Relaxed point defects in YLuTe3 (R3m)

Each is one defect in a periodic cell, named by the atoms that it adds and removes. Nearby atoms may have rearranged, and its site needn't be the most stable one. Unless it was free, the lattice is the bulk crystal's, which may come from another functional.

One Te vacancy (Lu12Te35Y12), relaxed in HSE06+D3(BJ):
59
Lattice="12.7274 0 0 2.1212 8.5729 10.1331 -6.3637 -6.1235 10.1331" pbc="T T T"
Te 2.186 1.131 3.584
Te 6.355 1.144 3.587
Te 10.633 1.195 3.605
Te -2.147 -3.652 6.646
Te 4.238 -0.011 6.647
Te 2.086 3.681 6.639
Te 2.142 -3.68 6.654
Te 6.313 -3.642 6.685
Te -0.014 0.001 6.672
Te 8.461 0.007 6.68
Te 6.335 3.695 6.651
Te 10.58 3.687 6.659
Lu -4.253 -4.886 8.206
Lu -0.003 -4.888 8.196
Lu -2.127 -1.228 8.214
Lu 2.132 -1.237 8.206
Lu 6.358 -1.203 8.246
Lu 4.227 2.449 8.191
Lu -0.007 2.455 8.202
Lu 8.467 2.46 8.205
Lu 2.126 6.119 8.203
Lu 6.355 6.134 8.202
Lu 10.595 6.133 8.206
Lu 4.24 -4.922 8.257
Te -2.112 -6.101 10.104
Te 0.011 -2.457 10.139
Te 2.13 1.215 10.13
Te 10.602 1.223 10.133
Te 0.006 4.902 10.135
Te 4.236 4.878 10.1
Te 8.503 4.89 10.118
Te 4.248 -2.462 10.175
Te -4.244 -2.44 10.155
Te 6.342 1.293 10.163
Te 2.163 8.535 10.163
Te 10.552 8.547 10.172
Y -2.114 -3.681 12.115
Y 2.115 -3.703 12.143
Y 6.39 -3.707 12.141
Y 0.007 -0.002 12.114
Y 4.257 0.014 12.14
Y 8.477 0.034 12.129
Y 2.136 3.669 12.103
Y 10.618 3.67 12.101
Y 6.368 3.807 12.103
Y 4.351 7.279 12.083
Y 8.372 7.276 12.107
Y 12.73 7.327 12.138
Te -2.108 -1.229 13.712
Te 2.143 -1.241 13.723
Te 6.397 -1.249 13.727
Te 0.031 2.441 13.714
Te 4.308 2.495 13.715
Te 8.472 2.514 13.713
Te 2.211 6.113 13.707
Te 10.563 6.109 13.71
Te -2.143 1.248 16.787
Te 2.097 1.239 16.786
Te 6.346 1.237 16.806
